Relaxed structures from a DFT study of interstitial H near the interface of SiO2 on Si0.5Ge0.5(001) strained to Si

They can include metastable forms and reference structures, such as a clean host or a free molecule. Learned potentials proposed many of the starting structures, and made any amorphous part.

A periodic cell (Ge44H7O69Si89, charge +1), relaxed in r2SCAN:
209
Lattice="10.8886 0 0 0 10.8886 0 0.5626 0.159 30.5215" pbc="T T T"
O 2.862 8.152 0.138
O 8.377 2.664 0.252
Si 4.387 4.144 0.637
Si 1.689 7.079 0.588
Si 3.932 9.315 0.627
Si 1.313 1.231 0.707
Si 9.13 9.099 0.745
Si 7.278 1.541 0.761
Si 9.448 3.777 0.834
Si 7.495 7.343 0.758
Si 2.794 5.392 1.875
Ge 5.617 8.223 1.943
Ge 5.715 2.795 2.048
Si 8.311 5.49 1.991
Ge 0.133 8.228 1.959
Si 2.807 10.871 2.003
Si 8.272 10.817 2.116
Ge 0.105 2.629 2.174
Ge 4.203 6.759 3.308
Ge 4.214 1.383 3.358
Si 1.53 4.077 3.398
Ge 9.709 6.787 3.425
Si 1.486 9.546 3.428
Si 7.019 4.155 3.47
Si 6.875 9.548 3.484
Ge 9.618 1.26 3.556
Si 2.874 8.171 4.741
Si 2.887 2.76 4.79
Ge 0.167 5.392 4.85
Ge 5.555 5.428 4.832
Si 8.304 8.188 4.793
Si 8.32 2.76 4.852
Ge 0.142 10.804 4.928
Ge 5.527 10.893 4.869
Ge 1.547 1.377 6.224
Ge 6.962 1.389 6.243
Si 4.194 4.077 6.239
Ge 1.567 6.811 6.212
Ge 6.973 6.82 6.222
Si 4.152 9.506 6.217
Si 9.661 4.063 6.256
Si 9.61 9.48 6.272
Si 2.867 5.418 7.641
Si 8.299 5.404 7.619
Ge 0.149 8.164 7.64
Ge 5.576 8.21 7.631
Si 2.837 10.847 7.627
Si 8.287 10.863 7.642
Ge 0.16 2.74 7.663
Ge 5.585 2.763 7.657
Ge 4.183 1.346 9.017
Ge 9.651 6.761 9.03
Si 1.51 9.522 9.047
Ge 9.633 1.347 9.061
Si 1.548 4.078 9.054
Si 6.982 4.091 9.056
Ge 4.203 6.807 9.056
Si 6.948 9.544 9.052
Si 2.892 2.741 10.441
Si 8.302 8.166 10.389
Si 8.306 2.756 10.468
Ge 5.6 5.414 10.466
Ge 11.036 5.38 10.457
Si 2.855 8.204 10.453
Ge 11.022 10.84 10.471
Ge 5.55 10.878 10.457
Ge 1.564 1.354 11.842
Si 9.596 9.479 11.811
Ge 6.916 1.403 11.868
Si 4.22 4.071 11.865
Si 9.662 4.066 11.885
Ge 1.543 6.778 11.853
Ge 7.007 6.809 11.859
Si 4.17 9.554 11.872
Ge 10.961 8.122 13.21
Ge 5.589 8.216 13.215
Si 8.219 10.804 13.163
Ge 11.074 2.721 13.253
Si 2.91 5.403 13.264
Si 8.343 5.425 13.284
Si 2.858 10.886 13.318
Ge 5.566 2.8 13.369
Ge 9.621 1.233 14.485
Si 1.46 9.444 14.56
Si 1.575 4.076 14.657
Si 7.038 4.138 14.739
Ge 4.277 6.815 14.66
Si 6.917 9.535 14.658
Ge 4.179 1.391 14.807
Ge 9.64 6.789 14.759
Si 8.407 2.655 15.94
Si 10.952 10.736 15.87
Si 2.809 8.168 15.967
Ge 11.113 5.391 16.098
Si 8.287 8.27 16.078
Si 3.003 2.965 16.206
Ge 5.886 5.701 16.183
Ge 5.609 10.871 16.156
O 1.097 0.929 16.554
Si 7.312 1.165 17.349
Si 10.081 3.61 17.263
Si 4.173 4.64 17.275
Si 1.802 6.607 17.388
Si 3.963 9.616 17.362
Si 9.447 9.79 17.386
Si 0.815 2.011 17.727
O 2.322 2.659 17.738
Ge 6.954 7.259 17.788
O 3.044 5.641 17.917
O 8.401 10.96 17.927
H 3.045 10.579 18.032
O 6.724 2.074 18.602
H 9.631 3.986 18.617
O 1.113 7.235 18.721
O 9.989 8.99 18.717
O 4.833 3.98 18.826
Si 5.325 8.596 18.905
O 11.234 1.18 19.034
O 7.483 4.551 19.333
Si 6.384 3.397 19.413
H 4.124 3.803 19.489
O 9.604 6.433 19.464
Si 10.642 7.697 19.456
Si 8.015 6.096 19.647
O 5.923 9.896 19.738
O 4.774 7.556 20.06
Si 10.982 1.246 20.628
O 5.962 3.064 20.903
O 9.397 1.244 21.021
O 11.053 8.149 20.952
O 0.798 2.614 21.104
O 7.761 6.306 21.244
Si 5.668 10.437 21.248
O 4.649 0.808 21.331
O 3.396 3.107 21.3
O 0.74 10.786 21.26
Si 4.596 7.697 21.674
Si 4.767 2.36 21.754
O 7.072 10.975 21.808
O 1.654 4.991 21.885
Si 10.95 9.455 21.903
Si 1.91 3.381 21.977
O 3.067 7.311 22.026
Si 8.63 0.305 22.12
O 4.997 9.219 22.084
O 9.368 9.754 22.124
O 5.548 6.679 22.475
Si 7.044 6.117 22.697
Si 2.356 6.105 22.84
O 7.007 4.555 23.146
O 5.176 2.596 23.288
O 0.787 9.177 23.306
O 1.82 2.745 23.45
O 8.753 0.997 23.562
O 3.499 5.276 23.628
O 1.332 6.698 23.924
O 7.742 6.974 23.873
Si 6.213 3.533 24.135
H 2.167 3.194 24.23
Si 0.676 8.07 24.478
O 10.033 7.759 24.793
Si 8.093 1.211 25.018
O 7.192 2.559 24.958
O 5.363 4.412 25.187
Si 3.924 5.139 25.177
Si 8.596 7.224 25.232
O 7.193 10.798 25.407
O 2.759 4.187 25.792
O 1.399 8.61 25.795
O 4.014 6.59 25.859
O 9.316 1.443 26.042
O 8.728 5.814 26.03
O 7.953 8.368 26.185
O 5.435 8.834 26.203
Si 6.878 9.56 26.423
H 2.821 10.62 26.374
O 0.767 2.677 26.645
Si 4.545 7.681 26.938
Si 2.153 9.451 26.955
Si 2.041 3.56 27.105
Si 10.167 2.238 27.158
O 9.378 3.619 27.498
Si 8.981 5.196 27.511
O 3.267 8.432 27.588
O 3.13 2.627 27.842
O 5.287 4.176 27.925
O 6.915 10.191 27.917
O 5.427 6.856 28.026
O 1.626 4.787 28.059
O 1.083 9.955 28.059
O 10.193 6.046 28.202
O 5.393 1.47 28.255
O 7.611 5.357 28.344
O 10.364 1.196 28.388
Si 4.578 2.838 28.528
Si 6.027 5.464 28.607
Si 6.163 0.245 29
Si 0.596 5.536 29.052
Si 11.018 10.765 29.085
O 9.901 9.75 29.689
O 1.423 6.721 29.777
H 7.753 7.275 29.85
O 5.103 10.221 29.819
O 7.255 0.922 29.972
O 4.428 3.139 30.113
O 10.927 4.463 30.114
H 2.44 2.282 30.219
O 5.752 5.396 30.21
O 0.952 0.318 30.4

A periodic cell (Ge44H7O69Si89, charge +1), relaxed in r2SCAN:
209
Lattice="10.8886 0 0 0 10.8886 0 0.5626 0.159 30.5215" pbc="T T T"
O 2.871 8.153 0.135
O 8.388 2.662 0.253
Si 4.397 4.15 0.624
Si 1.698 7.082 0.59
Si 3.941 9.316 0.627
Si 1.324 1.238 0.709
Si 9.145 9.102 0.744
Si 7.288 1.541 0.762
Si 9.456 3.78 0.835
Si 7.508 7.346 0.761
Si 2.804 5.391 1.873
Ge 5.628 8.225 1.944
Ge 5.724 2.8 2.043
Si 8.32 5.491 1.996
Ge 0.145 8.229 1.965
Si 2.814 10.869 2.006
Si 8.284 10.818 2.117
Ge 0.114 2.633 2.176
Ge 4.215 6.758 3.309
Ge 4.225 1.382 3.356
Si 1.541 4.077 3.4
Ge 9.722 6.786 3.429
Si 1.497 9.546 3.437
Si 7.028 4.154 3.473
Si 6.887 9.548 3.486
Ge 9.629 1.261 3.558
Si 2.886 8.167 4.747
Si 2.896 2.755 4.79
Ge 5.566 5.428 4.837
Si 8.315 8.186 4.795
Si 8.329 2.758 4.857
Ge 0.179 5.39 4.856
Ge 0.152 10.805 4.933
Ge 5.538 10.893 4.871
Ge 1.557 1.375 6.232
Ge 6.971 1.386 6.25
Si 4.204 4.07 6.237
Ge 1.581 6.805 6.22
Ge 6.987 6.819 6.229
Si 4.166 9.503 6.223
Si 9.671 4.061 6.264
Si 9.62 9.478 6.275
Si 2.881 5.404 7.645
Si 8.311 5.402 7.629
Ge 0.159 8.16 7.642
Ge 5.59 8.207 7.641
Si 2.848 10.842 7.633
Si 8.296 10.857 7.648
Ge 0.168 2.737 7.674
Ge 5.593 2.763 7.662
Ge 4.191 1.345 9.022
Ge 9.666 6.76 9.042
Ge 9.639 1.341 9.07
Si 1.559 4.071 9.068
Si 6.991 4.088 9.064
Ge 4.225 6.783 9.058
Si 1.522 9.51 9.051
Si 6.961 9.544 9.066
Si 2.87 8.173 10.441
Si 8.315 8.163 10.406
Si 2.9 2.731 10.458
Si 8.306 2.75 10.476
Ge 5.62 5.405 10.495
Ge 11.053 5.381 10.471
Ge 11.031 10.829 10.473
Ge 5.564 10.888 10.464
Si 4.188 9.521 11.837
Si 9.609 9.478 11.828
Ge 1.569 1.332 11.854
Ge 6.909 1.42 11.895
Si 4.232 4.055 11.887
Si 9.667 4.065 11.882
Ge 1.569 6.769 11.876
Ge 7.035 6.806 11.89
Ge 11.057 2.706 13.244
Ge 10.983 8.119 13.226
Ge 5.605 8.226 13.221
Si 8.223 10.811 13.168
Si 2.923 5.378 13.294
Si 8.373 5.412 13.319
Si 2.863 10.81 13.282
Ge 5.546 2.789 13.425
Ge 9.599 1.249 14.506
Si 1.459 9.435 14.604
Si 1.57 4.019 14.652
Ge 4.303 6.816 14.66
Si 6.943 9.543 14.673
Ge 4.145 1.274 14.772
Si 7.033 4.173 14.776
Ge 9.697 6.793 14.8
Si 10.964 10.788 15.889
Si 8.388 2.676 15.973
Si 2.861 8.163 15.986
Ge 11.174 5.337 16.14
Si 8.379 8.344 16.082
Si 2.873 2.741 16.162
Ge 5.996 5.887 16.163
Ge 5.652 10.895 16.175
O 1.085 1.031 16.545
O 4.178 3.646 16.55
Si 10.037 3.634 17.32
Si 7.297 1.233 17.442
Si 1.865 6.595 17.407
Si 4.01 9.628 17.361
Si 9.486 9.866 17.424
Si 4.744 4.681 17.636
O 2.264 2.716 17.738
Si 0.77 2.053 17.786
Ge 7.091 7.342 17.805
O 8.407 0.119 17.978
H 3.073 10.563 18.047
O 3.306 5.69 18.205
H 9.557 4.045 18.649
O 6.688 2.164 18.666
O 1.186 7.208 18.75
O 10.067 8.998 18.703
Si 5.389 8.596 18.869
H 3.568 6.219 18.997
O 11.224 1.178 19.072
Si 6.187 3.611 19.247
O 7.477 4.6 19.465
O 9.659 6.446 19.491
Si 10.695 7.706 19.468
Si 8.059 6.124 19.686
O 5.997 9.845 19.746
O 4.718 7.518 19.969
Si 10.858 1.236 20.651
O 5.449 3.37 20.651
O 11.125 8.173 20.948
O 9.26 1.113 20.957
O 4.702 0.865 21.146
O 0.509 2.653 21.182
Si 5.628 10.44 21.214
O 7.8 6.449 21.264
O 0.679 10.823 21.316
Si 4.614 2.402 21.65
O 3.077 2.836 21.615
Si 4.53 7.695 21.603
O 1.561 4.979 21.871
O 3.019 7.235 21.921
Si 10.944 9.453 21.927
O 7.004 10.847 21.927
O 4.818 9.247 21.971
Si 8.575 0.2 22.128
Si 1.627 3.357 22.108
O 9.344 9.662 22.123
O 5.53 6.74 22.418
Si 7.024 6.176 22.674
Si 2.319 6.066 22.804
O 5.276 2.567 23.111
O 6.994 4.598 23.055
O 0.788 9.178 23.327
O 8.79 0.92 23.546
O 1.278 2.93 23.618
O 3.476 5.24 23.574
O 1.362 6.702 23.923
O 7.656 6.993 23.914
Si 6.232 3.519 24.014
H 1.779 3.286 24.361
Si 0.658 8.048 24.476
O 10.01 7.705 24.719
O 7.235 2.57 24.844
Si 8.114 1.216 24.98
O 5.344 4.334 25.092
Si 3.932 5.11 25.117
Si 8.576 7.225 25.23
O 7.197 10.827 25.419
O 2.756 4.212 25.79
O 4.084 6.567 25.784
O 1.325 8.57 25.829
O 9.329 1.47 26.01
O 8.712 5.822 26.038
O 7.994 8.399 26.186
O 5.464 8.832 26.178
H 2.804 10.569 26.316
Si 6.897 9.574 26.418
O 0.785 2.692 26.655
Si 4.574 7.66 26.884
Si 2.148 9.415 26.94
Si 10.18 2.242 27.141
Si 2.061 3.574 27.109
O 9.388 3.619 27.496
Si 8.992 5.196 27.51
O 3.279 8.389 27.529
O 3.156 2.632 27.825
O 5.322 4.169 27.902
O 6.922 10.182 27.922
O 5.449 6.844 27.986
O 1.656 4.788 28.081
O 1.128 9.948 28.079
O 5.412 1.466 28.248
O 10.215 6.044 28.187
O 10.373 1.177 28.354
O 7.634 5.357 28.364
Si 4.604 2.839 28.511
Si 6.044 5.462 28.592
Si 6.175 0.243 29
Si 0.608 5.54 29.053
Si 11.037 10.765 29.077
O 9.924 9.748 29.687
O 1.425 6.73 29.783
O 5.109 10.226 29.822
H 7.766 7.276 29.853
O 7.266 0.919 29.975
O 4.45 3.143 30.097
O 10.93 4.471 30.114
H 2.469 2.29 30.231
O 5.747 5.408 30.193
O 0.953 0.343 30.394

A periodic cell (Ge44H7O69Si89, charge -1), relaxed in r2SCAN:
209
Lattice="10.8886 0 0 0 10.8886 0 0.5626 0.159 30.5215" pbc="T T T"
O 2.864 8.154 0.147
O 8.38 2.665 0.275
Si 4.384 4.146 0.624
Si 1.688 7.078 0.587
Si 3.935 9.319 0.63
Si 1.302 1.25 0.715
Si 9.137 9.104 0.746
Si 7.279 1.541 0.774
Si 7.499 7.349 0.769
Si 9.44 3.788 0.859
Si 2.798 5.394 1.877
Ge 5.713 2.803 2.049
Si 8.304 5.497 2.014
Ge 0.137 8.228 1.966
Ge 5.62 8.231 1.953
Si 2.801 10.876 2.002
Si 8.281 10.819 2.125
Ge 0.111 2.648 2.193
Ge 4.208 6.761 3.315
Ge 4.215 1.385 3.361
Si 1.539 4.089 3.414
Ge 9.715 6.791 3.439
Si 1.491 9.547 3.437
Si 7.015 4.155 3.484
Si 6.884 9.552 3.495
Ge 9.628 1.263 3.566
Si 2.895 2.763 4.802
Ge 5.559 5.433 4.847
Si 2.882 8.174 4.753
Si 8.312 8.192 4.808
Si 8.327 2.762 4.864
Ge 0.176 5.4 4.868
Ge 0.152 10.807 4.94
Ge 5.535 10.899 4.878
Ge 1.559 1.379 6.239
Ge 1.578 6.817 6.231
Ge 6.983 6.821 6.238
Si 4.164 9.508 6.23
Ge 6.971 1.391 6.259
Si 4.202 4.079 6.253
Si 9.672 4.064 6.271
Si 9.621 9.482 6.287
Si 8.312 5.406 7.636
Ge 5.588 8.213 7.65
Si 2.852 10.851 7.644
Ge 0.172 2.742 7.682
Ge 5.598 2.771 7.673
Si 2.88 5.42 7.659
Ge 0.16 8.169 7.66
Si 8.3 10.864 7.659
Ge 4.199 1.352 9.034
Ge 9.65 1.344 9.082
Si 1.562 4.08 9.075
Si 7 4.092 9.078
Ge 4.219 6.804 9.078
Ge 9.665 6.761 9.051
Si 1.526 9.525 9.066
Si 6.964 9.545 9.072
Si 8.318 8.167 10.415
Si 2.909 2.743 10.464
Si 8.325 2.752 10.49
Ge 5.622 5.416 10.492
Ge 11.052 5.384 10.48
Si 2.87 8.204 10.472
Ge 11.043 10.841 10.498
Ge 5.572 10.889 10.471
Si 9.618 9.476 11.84
Ge 1.586 1.355 11.873
Ge 6.938 1.401 11.898
Si 4.244 4.068 11.89
Si 9.685 4.06 11.907
Ge 1.558 6.781 11.878
Ge 7.029 6.81 11.891
Si 4.191 9.562 11.877
Ge 10.98 8.122 13.249
Ge 5.605 8.235 13.225
Si 8.247 10.803 13.196
Ge 11.1 2.725 13.287
Si 2.931 5.407 13.282
Si 8.367 5.411 13.311
Si 2.89 10.882 13.341
Ge 5.593 2.796 13.398
Ge 9.644 1.237 14.523
Si 1.488 9.449 14.595
Si 1.622 4.066 14.688
Ge 4.293 6.836 14.655
Si 6.943 9.529 14.689
Ge 4.204 1.386 14.835
Si 7.055 4.144 14.777
Ge 9.668 6.767 14.793
Si 10.965 10.725 15.91
Si 8.436 2.659 15.984
Si 2.829 8.157 15.996
Ge 11.16 5.375 16.128
Si 8.28 8.219 16.106
Si 3.06 2.971 16.246
Ge 5.838 5.699 16.158
Ge 5.647 10.877 16.188
O 1.072 0.895 16.648
Si 10.131 3.601 17.3
Si 7.359 1.156 17.411
Si 4.265 4.576 17.405
Si 1.86 6.569 17.437
Si 4.001 9.605 17.377
Si 9.467 9.726 17.392
O 2.371 2.6 17.726
Si 0.852 2.006 17.827
Ge 6.947 7.193 17.809
O 3.107 5.627 17.924
O 8.433 10.903 17.907
H 3.074 10.573 18.025
H 9.65 4.018 18.621
O 6.855 2.01 18.693
O 5.068 3.962 18.674
O 1.145 7.207 18.747
O 10.026 8.935 18.711
Si 5.334 8.563 18.938
O 11.224 1.203 19.122
Si 6.391 3.388 19.405
O 7.597 4.481 19.401
O 9.616 6.395 19.453
Si 10.662 7.643 19.48
Si 8.038 6.028 19.664
O 5.924 9.854 19.779
H 1.586 3.698 20.027
O 4.732 7.528 20.061
Si 10.776 1.19 20.694
O 9.161 0.953 20.89
O 6.017 3.047 20.913
O 11.014 8.087 20.985
O 7.744 6.349 21.238
O 4.638 0.841 21.273
O 3.4 3.166 21.256
Si 5.563 10.42 21.272
O 0.596 10.717 21.264
O 11.164 2.524 21.421
Si 1.716 3.446 21.533
Si 4.721 2.42 21.675
Si 4.502 7.683 21.673
O 1.462 5.087 21.903
Si 10.882 9.388 21.942
O 3.001 7.269 22.038
O 6.95 10.771 21.995
Si 8.52 0.14 22.138
O 4.78 9.236 22.052
O 9.295 9.606 22.238
O 5.537 6.756 22.494
Si 7.016 6.15 22.682
Si 2.287 6.048 22.85
O 1.824 2.847 23.134
O 6.973 4.593 23.132
O 5.16 2.588 23.244
O 0.77 9.13 23.326
O 8.738 0.944 23.523
H 2.641 3.092 23.567
O 3.496 5.255 23.597
O 7.737 6.984 23.875
Si 6.184 3.526 24.075
O 1.41 6.694 24.056
Si 0.689 8.05 24.516
O 10.049 7.711 24.841
O 7.199 2.572 24.902
Si 8.094 1.227 24.965
Si 3.929 5.146 25.131
O 5.353 4.385 25.173
Si 8.588 7.219 25.226
O 7.197 10.827 25.432
O 4.08 6.611 25.802
O 1.35 8.669 25.843
O 2.784 4.271 25.857
O 9.318 1.469 25.999
O 8.683 5.814 26.05
O 7.958 8.377 26.184
O 5.444 8.867 26.225
Si 6.896 9.577 26.419
H 2.859 10.625 26.419
O 0.777 2.68 26.654
Si 4.565 7.677 26.907
Si 2.173 9.456 26.978
Si 10.171 2.239 27.121
Si 2.053 3.569 27.088
O 9.381 3.613 27.506
Si 8.978 5.188 27.51
O 3.277 8.404 27.579
O 3.138 2.618 27.834
O 5.314 4.163 27.931
O 6.94 10.187 27.934
O 5.442 6.85 28.011
O 1.627 4.743 28.116
O 1.149 9.969 28.134
O 10.198 6.037 28.199
O 10.351 1.177 28.35
O 5.402 1.464 28.267
O 7.627 5.348 28.386
Si 4.58 2.834 28.515
Si 6.036 5.462 28.599
Si 6.177 0.241 29
Si 0.593 5.53 29.057
Si 11.018 10.78 29.086
O 9.909 9.748 29.691
O 1.418 6.724 29.783
O 5.114 10.219 29.828
H 7.757 7.271 29.863
O 7.258 0.919 29.991
O 4.428 3.137 30.108
H 2.443 2.282 30.219
O 10.91 4.494 30.151
O 5.739 5.406 30.206
O 0.887 0.371 30.433

A periodic cell (Ge44H7O69Si89, charge -1), relaxed in r2SCAN:
209
Lattice="10.8886 0 0 0 10.8886 0 0.5626 0.159 30.5215" pbc="T T T"
O 2.872 8.152 0.155
O 8.383 2.661 0.261
Si 4.407 4.122 0.638
Si 1.705 7.071 0.601
Si 3.947 9.312 0.636
Si 1.322 1.229 0.709
Si 9.154 9.087 0.744
Si 7.292 1.529 0.767
Si 7.504 7.34 0.757
Si 9.453 3.767 0.864
Si 2.804 5.374 1.872
Ge 5.625 8.216 1.95
Si 8.31 5.489 1.999
Ge 0.144 8.218 1.972
Si 2.819 10.877 2.006
Ge 5.73 2.787 2.059
Si 8.286 10.806 2.116
Ge 0.098 2.602 2.194
Ge 4.199 6.755 3.309
Ge 4.215 1.389 3.366
Si 1.525 4.072 3.396
Ge 9.705 6.79 3.434
Si 1.487 9.555 3.43
Si 7.017 4.16 3.48
Si 6.876 9.549 3.484
Ge 9.606 1.25 3.576
Si 2.868 8.174 4.74
Si 2.88 2.766 4.794
Ge 5.548 5.432 4.838
Si 8.298 8.193 4.8
Si 8.312 2.764 4.862
Ge 0.163 5.392 4.85
Ge 0.14 10.802 4.938
Ge 5.527 10.898 4.869
Ge 1.533 1.39 6.227
Si 4.179 4.09 6.243
Ge 1.553 6.822 6.212
Ge 6.957 6.833 6.226
Si 4.141 9.518 6.212
Ge 6.946 1.401 6.25
Si 9.651 4.072 6.259
Si 9.598 9.488 6.28
Si 2.851 5.434 7.643
Si 8.284 5.416 7.618
Ge 5.556 8.228 7.631
Ge 11.021 8.171 7.645
Si 2.824 10.861 7.622
Si 8.273 10.877 7.645
Ge 0.144 2.753 7.668
Ge 5.567 2.779 7.661
Ge 4.155 1.369 9.014
Ge 9.624 6.776 9.035
Si 1.491 9.542 9.041
Ge 9.611 1.367 9.066
Si 1.522 4.101 9.056
Si 6.962 4.112 9.057
Ge 4.176 6.832 9.057
Si 6.923 9.567 9.051
Si 2.864 2.765 10.44
Si 8.27 8.187 10.388
Ge 5.522 10.907 10.45
Si 8.28 2.777 10.472
Ge 11.005 5.399 10.463
Ge 5.582 5.45 10.459
Si 2.822 8.226 10.457
Ge 11.005 10.861 10.466
Ge 1.532 1.382 11.843
Si 4.189 4.119 11.845
Si 9.566 9.506 11.797
Ge 6.874 1.435 11.868
Si 9.627 4.091 11.894
Ge 1.493 6.811 11.859
Ge 6.975 6.843 11.87
Si 4.139 9.587 11.861
Si 8.184 10.825 13.143
Ge 10.895 8.146 13.219
Ge 5.549 8.259 13.212
Ge 11.037 2.743 13.258
Ge 5.535 2.865 13.346
Si 2.875 5.443 13.251
Si 8.306 5.453 13.297
Si 2.831 10.916 13.314
Ge 9.556 1.266 14.477
Si 1.411 9.472 14.542
Si 1.552 4.103 14.642
Ge 4.233 6.86 14.642
Si 6.903 9.561 14.653
Ge 4.143 1.47 14.767
Si 6.978 4.199 14.758
Ge 9.572 6.824 14.797
Si 10.873 10.743 15.846
Si 8.359 2.703 15.94
Si 2.763 8.208 15.947
Ge 5.627 0.098 16.071
Ge 11.1 5.423 16.076
Si 2.987 3.031 16.207
Ge 5.777 5.748 16.175
Si 8.161 8.251 16.152
O 0.979 0.975 16.508
Si 3.916 9.795 17.172
Si 10.036 3.664 17.252
Si 7.291 1.224 17.393
Si 4.183 4.619 17.39
Si 1.79 6.622 17.395
Si 9.385 9.781 17.379
Si 0.753 2.04 17.709
O 2.256 2.67 17.684
H 2.968 10.791 17.736
O 8.386 0.103 17.891
O 3.007 5.654 17.905
Ge 6.755 7.287 17.88
H 9.54 4.078 18.575
O 6.781 2.088 18.666
O 4.92 3.971 18.686
O 0.998 7.204 18.679
O 9.953 9.016 18.715
Si 5.083 8.808 18.836
O 11.22 1.191 19.017
Si 6.258 3.427 19.416
O 9.462 6.472 19.44
Si 10.55 7.682 19.443
O 7.441 4.542 19.456
O 5.913 10.021 19.604
Si 7.882 6.099 19.74
O 4.117 8.104 19.892
H 5.374 6.4 20.536
Si 10.979 1.196 20.616
O 5.848 2.998 20.899
O 10.998 8.101 20.935
O 9.398 1.172 20.993
O 0.751 2.548 21.159
Si 5.712 10.325 21.2
O 0.746 10.721 21.209
O 7.758 6.344 21.346
Si 4.713 7.438 21.42
O 4.671 0.661 21.465
O 3.309 2.87 21.614
O 7.113 10.908 21.75
Si 4.766 2.236 21.825
O 1.634 4.893 21.93
O 3.173 7.117 21.948
O 5.279 8.961 21.915
Si 10.964 9.406 21.887
Si 8.638 0.259 22.107
Si 1.825 3.284 22.107
O 9.404 9.726 22.19
Si 2.435 6.005 22.806
Si 7.027 6.133 22.801
O 5.543 6.691 22.771
O 7.087 4.542 23.222
O 5.313 2.488 23.332
O 0.831 9.117 23.274
O 8.741 0.992 23.54
O 1.5 2.762 23.604
O 3.501 5.109 23.643
O 1.457 6.664 23.923
O 7.877 6.952 23.927
Si 6.286 3.491 24.156
H 1.957 3.181 24.34
Si 0.79 8.025 24.457
O 10.18 7.696 24.909
Si 8.144 1.196 25.015
O 7.27 2.553 25.042
O 5.403 4.337 25.224
Si 3.978 5.08 25.165
Si 8.707 7.197 25.27
O 7.266 10.774 25.445
O 1.545 8.637 25.738
O 4.074 6.541 25.842
O 2.817 4.177 25.872
O 9.4 1.401 26.022
O 8.783 5.782 26.084
O 8.067 8.351 26.234
O 5.527 8.784 26.203
Si 6.963 9.519 26.43
H 2.923 10.634 26.458
O 0.821 2.655 26.682
Si 4.616 7.631 26.903
Si 2.247 9.429 26.949
Si 2.092 3.533 27.148
Si 10.219 2.197 27.151
O 9.424 3.566 27.532
Si 9.022 5.143 27.541
O 3.352 8.395 27.58
O 3.161 2.575 27.891
O 5.329 4.129 27.95
O 6.961 10.142 27.942
O 5.488 6.809 28.013
O 1.674 4.735 28.138
O 1.143 9.89 28.056
O 10.226 5.997 28.248
O 5.436 1.431 28.258
O 10.413 1.144 28.38
O 7.658 5.291 28.395
Si 4.619 2.794 28.542
Si 6.068 5.423 28.611
Si 6.203 0.207 28.999
Si 0.631 5.506 29.09
Si 11.081 10.719 29.066
O 9.957 9.72 29.692
O 1.442 6.716 29.794
O 5.13 10.204 29.831
H 7.756 7.273 29.85
O 7.28 0.897 29.985
O 4.477 3.089 30.134
O 10.969 4.457 30.18
O 5.764 5.377 30.216
H 2.434 2.325 30.253
O 1.018 0.291 30.377
